Relaxed structures: Cs2PoAt6

Films of Cs2PoAt6 with (111) faces were cut to different thicknesses. Each has the bulk's composition, and bare surfaces. Indices refer to the conventional cell of the ordered crystal (Fm-3m). The in-plane lattice was held at the bulk's, and all atoms relaxed.

Cs2PoAt6 (Fm-3m), relaxed in PBEsol:
{"group": "Fm-3m", "cell": {"a": 11.961}, "sites": [["At", "24e", 0, 0, 0.2583], ["Cs", "8c", 0.25, 0.25, 0.25], ["Po", "4a", 0, 0, 0]]}

The (111) surface of Cs2PoAt6 (Fm-3m), 6.9 Å film, relaxed in HSE06:
9
Lattice="8.7107 0 0 -4.3553 7.5437 0 0 0 16.5665" pbc="T T F"
At -2.17 3.776 6.485
At 2.17 3.776 6.485
At 0 7.534 6.485
Cs 0 0 6.898
Po 4.355 2.515 8.283
Cs 0 5.029 9.669
At 2.17 1.253 10.081
At 6.541 1.253 10.081
At 4.355 5.038 10.081

The (111) surface of Cs2PoAt6 (Fm-3m), 6.9 Å film, relaxed in PBEsol:
9
Lattice="8.4577 0 0 -4.2289 7.3246 0 0 0 16.5665" pbc="T T F"
At -2.038 3.706 6.502
At 2.038 3.706 6.502
At 0 7.237 6.502
Cs 0 0 6.888
Po 4.229 2.442 8.283
Cs 0 4.883 9.679
At 2.038 1.177 10.064
At 6.419 1.177 10.064
At 4.229 4.971 10.064

The (111) surface of Cs2PoAt6 (Fm-3m), 6.9 Å film, relaxed in r2SCAN:
9
Lattice="8.6794 0 0 -4.3397 7.5166 0 0 0 16.5665" pbc="T T F"
At -2.137 3.777 6.478
At 2.137 3.777 6.478
At 0 7.478 6.478
Cs 0 0 6.871
Po 4.34 2.506 8.283
Cs 0 5.011 9.695
At 2.137 1.234 10.089
At 6.543 1.234 10.089
At 4.34 5.049 10.089

The (111) surface of Cs2PoAt6 (Fm-3m), 13.8 Å film, relaxed in HSE06:
18
Lattice="8.7107 0 0 -4.3553 7.5437 0 0 0 23.4724" pbc="T T F"
At -2.142 3.792 6.397
At 2.142 3.792 6.397
At 0 7.503 6.397
Cs 0 0 6.807
Po 4.355 2.515 8.12
Cs 0 5.029 9.937
At 2.195 1.267 9.979
At 6.516 1.267 9.979
At 4.355 5.01 9.979
At 0 2.534 13.493
Cs 4.355 2.515 13.535
At -2.161 6.277 13.493
At 2.161 6.277 13.493
Po 0 5.029 15.353
Cs 0 0 16.665
At 4.355 0.041 17.075
At 2.213 3.751 17.075
At 6.498 3.751 17.075

The (111) surface of Cs2PoAt6 (Fm-3m), 13.8 Å film, relaxed in PBEsol:
18
Lattice="8.4577 0 0 -4.2289 7.3246 0 0 0 23.4724" pbc="T T F"
At -2.001 3.728 6.53
At 2.001 3.728 6.53
At 0 7.194 6.53
Cs 0 0 6.937
Po 4.229 2.442 8.221
Cs 0 4.883 9.998
At 2.082 1.202 10.093
At 6.375 1.202 10.093
At 4.229 4.92 10.093
At 0 2.404 13.38
At -2.147 6.122 13.38
At 2.147 6.122 13.38
Cs 4.229 2.442 13.474
Po 0 4.883 15.252
Cs 0 0 16.536
At 4.229 0.131 16.943
At 2.228 3.597 16.943
At 6.23 3.597 16.943

The (111) surface of Cs2PoAt6 (Fm-3m), 13.8 Å film, relaxed in r2SCAN:
18
Lattice="8.6794 0 0 -4.3397 7.5166 0 0 0 23.4724" pbc="T T F"
At -2.106 3.795 6.409
At 2.106 3.795 6.409
At 0 7.443 6.409
Cs 0 0 6.811
Po 4.34 2.506 8.132
At 2.168 1.251 10.008
At 6.512 1.251 10.008
Cs 0 5.011 9.956
At 4.34 5.014 10.008
At 0 2.503 13.464
Cs 4.34 2.506 13.516
At -2.172 6.265 13.464
At 2.172 6.265 13.464
Po 0 5.011 15.34
Cs 0 0 16.662
At 4.34 0.074 17.064
At 2.234 3.722 17.064
At 6.446 3.722 17.064

The (111) surface of Cs2PoAt6 (Fm-3m), 20.7 Å film, relaxed in HSE06:
27
Lattice="8.7107 0 0 -4.3553 7.5437 0 0 0 30.3784" pbc="T T F"
At -2.142 3.792 6.308
At 2.142 3.792 6.308
At 0 7.503 6.308
Cs 0 0 6.717
Po 4.355 2.515 8.029
At 2.195 1.267 9.889
At 6.516 1.267 9.889
Cs 0 5.029 9.853
At 4.355 5.009 9.889
At 0 2.507 13.402
Cs 4.355 2.515 13.432
At -2.185 6.29 13.402
At 2.185 6.29 13.402
Po 0 5.029 15.189
Cs 0 0 16.947
At 4.355 0.008 16.977
At 2.185 3.768 16.977
At 6.526 3.768 16.977
At 2.16 1.247 20.489
At 6.55 1.247 20.489
Cs 0 5.029 20.525
At 4.355 5.049 20.489
Po 0 0 22.349
Cs 4.355 2.515 23.661
At 0 2.555 24.071
At -2.142 6.266 24.071
At 2.142 6.266 24.071

The (111) surface of Cs2PoAt6 (Fm-3m), 20.7 Å film, relaxed in r2SCAN:
27
Lattice="8.6794 0 0 -4.3397 7.5166 0 0 0 30.3784" pbc="T T F"
At -2.105 3.796 6.323
At 2.105 3.796 6.323
At 0 7.442 6.323
Cs 0 0 6.724
Po 4.34 2.506 8.045
At 2.169 1.252 9.922
At 6.511 1.252 9.922
Cs 0 5.011 9.879
At 4.34 5.013 9.922
At 0 2.471 13.39
Cs 4.34 2.506 13.436
At -2.2 6.281 13.39
At 2.2 6.281 13.39
Po 0 5.011 15.189
Cs 0 0 16.942
At 4.34 0.034 16.988
At 2.2 3.741 16.988
At 6.48 3.741 16.988
At 2.171 1.254 20.457
At 6.508 1.254 20.457
Cs 0 5.011 20.5
At 4.34 5.01 20.457
Po 0 0 22.333
Cs 4.34 2.506 23.654
At 0 2.58 24.055
At -2.105 6.226 24.055
At 2.105 6.226 24.055
